Relaxed structures from a DFT study of the reaction SiH3Cl* → SiH2Cl* + H* on Si-terminated tetragonal MoSi2(112) precovered with 16.9 Si per nm²

They can include metastable forms and reference structures, such as a clean host or a free molecule. Learned potentials proposed many of the starting structures, and made any amorphous part.

A slab (Mo24Si81), relaxed in rev-vdW-DF2 with the first 48 atoms held:
105
Lattice="12.8556 0 0 -3.222 9.6417 0 0 0 30" pbc="T T F"
Si 3.178 3.18 6
Si 9.606 3.18 6
Si -0.039 6.394 6
Si 6.389 6.394 6
Si 3.172 9.608 6
Si 9.6 9.608 6
Si 5.609 2.397 6.673
Si 12.036 2.397 6.673
Si 2.392 5.611 6.673
Si 8.82 5.611 6.673
Si -0.825 8.825 6.673
Si 5.603 8.825 6.673
Mo 1.581 1.583 7.321
Mo 8.009 1.583 7.321
Mo 4.793 4.797 7.321
Mo 11.22 4.797 7.321
Mo 1.576 8.011 7.321
Mo 8.004 8.011 7.321
Si 3.982 0.769 7.968
Si 10.41 0.769 7.968
Si 0.765 3.983 7.968
Si 7.193 3.983 7.968
Si 3.977 7.197 7.968
Si 10.404 7.197 7.968
Si 3.196 3.199 8.641
Si 9.624 3.199 8.641
Si -0.02 6.413 8.641
Si 6.407 6.413 8.641
Si 3.191 9.627 8.641
Si 9.619 9.627 8.641
Mo 5.597 2.385 9.289
Mo 12.024 2.385 9.289
Mo 2.38 5.599 9.289
Mo 8.808 5.599 9.289
Mo -0.836 8.813 9.289
Mo 5.591 8.813 9.289
Si 1.57 1.571 9.937
Si 7.997 1.571 9.937
Si 4.781 4.785 9.937
Si 11.209 4.785 9.937
Si 1.564 7.999 9.937
Si 7.992 7.999 9.937
Si 4 0.787 10.609
Si 10.428 0.787 10.609
Si 0.784 4.001 10.609
Si 7.212 4.001 10.609
Si 3.995 7.215 10.609
Si 10.423 7.215 10.609
Mo 3.181 3.184 11.292
Mo 9.602 3.18 11.289
Mo -0.009 6.383 11.307
Mo 6.419 6.42 11.292
Mo 3.159 9.628 11.272
Mo 9.621 9.638 11.281
Si 5.576 2.41 11.884
Si 12.013 2.413 11.903
Si 2.382 5.599 11.919
Si -0.809 8.781 11.906
Si 5.591 8.821 11.925
Si 8.831 5.582 11.994
Si 1.613 1.6 12.523
Si 1.638 7.968 12.518
Si 8.009 8.08 12.474
Si 7.986 1.596 12.592
Si 4.779 4.819 12.614
Si 11.149 4.789 12.738
Mo 10.386 0.845 13.226
Mo 7.107 3.984 13.216
Mo 4.018 7.236 13.158
Mo -2.36 7.262 13.214
Mo 4.056 0.726 13.302
Mo 0.815 3.94 13.316
Si 6.692 6.416 13.789
Si 3.179 9.529 13.778
Si 9.462 9.565 13.826
Si 3.233 3.151 13.875
Si 9.425 3.172 13.884
Si 0.043 6.393 13.88
Si 2.884 5.384 14.542
Si -1.155 9.294 14.477
Si 5.983 2.132 14.602
Si 11.612 2.966 14.563
Si 5.383 9.42 14.698
Si 8.694 7.347 14.999
Si 1.154 8.322 15.073
Si 1.162 2.133 15.207
Si 6.014 4.658 15.483
Si 11.06 0.055 15.614
Si 5.226 6.953 15.606
Si -1.674 6.49 15.683
Si 3.453 1.551 15.79
Si 8.178 3.812 15.906
Si 0.415 4.894 15.901
Si 3.071 7.596 16.378
Si -0.844 8.567 16.667
Si 6.791 2.098 16.882
Si 4.614 3.343 16.933
Si 11.632 3.481 16.923
Si 2.554 5.31 16.933
Si -0.312 1.29 16.963
Si 4.442 9.522 16.957
Si 9.803 5.102 17.052
Si 6.547 8.313 17.051
Si 8.823 7.316 17.426
Si -2.567 9.109 18.263
